Relaxed point defects in Ni3BeSi2 (Pnma)

Each is one defect in a periodic cell, named by the atoms that it adds and removes. Nearby atoms may have rearranged, and its site needn't be the most stable one. Unless it was free, the lattice is the bulk crystal's, which may come from another functional.

One interstitial H atom (Be8HNi24Si16), relaxed in r2SCAN with the lattice free:
49
Lattice="10.5415 0 0.004 15.8101 0 -5.9097 -5.2708 8.499 -0.002" pbc="T T T"
Si 22.738 0.724 -5.587
Si 17.459 0.753 -5.617
Si 17.467 3.516 -5.589
Si 22.73 3.487 -5.615
Be 12.205 6.369 -5.597
Be 17.472 6.369 -5.566
Ni 15.783 2.121 -4.829
Ni 21.054 2.119 -4.827
Ni 10.574 4.96 -4.788
Ni 15.831 4.954 -4.792
Ni 10.574 7.778 -4.788
Ni 15.831 7.784 -4.792
Ni 13.147 2.12 -4.075
Ni 18.418 2.12 -4.073
Ni 13.187 4.869 -4.115
Ni 7.935 4.968 -4.109
Ni 7.935 7.77 -4.109
Ni 13.187 7.87 -4.115
H 13.379 6.369 -3.471
Si 14.824 0.737 -3.31
Si 9.578 0.75 -3.296
Si 9.553 3.502 -3.312
Si 14.849 3.489 -3.294
Be 9.588 6.369 -3.324
Be 14.934 6.369 -3.318
Be 6.199 2.117 -2.636
Be 11.47 2.123 -2.634
Si 11.448 4.919 -2.618
Si 6.211 4.969 -2.632
Si 6.211 7.77 -2.632
Si 11.448 7.82 -2.618
Ni 7.901 6.369 -1.875
Ni 7.839 0.733 -1.831
Ni 13.108 0.73 -1.836
Ni 7.837 3.51 -1.838
Ni 13.109 3.507 -1.829
Ni 2.59 6.369 -1.844
Ni 10.468 0.729 -1.154
Ni 5.197 3.51 -1.156
Ni 5.194 0.752 -1.145
Ni 10.465 3.488 -1.143
Ni 0 6.369 -1.129
Ni 5.242 6.369 -1.12
Si -1.695 4.97 -0.367
Si -1.695 7.769 -0.367
Be 3.556 2.124 -0.348
Be 8.827 2.116 -0.346
Si 3.575 4.964 -0.347
Si 3.575 7.775 -0.347
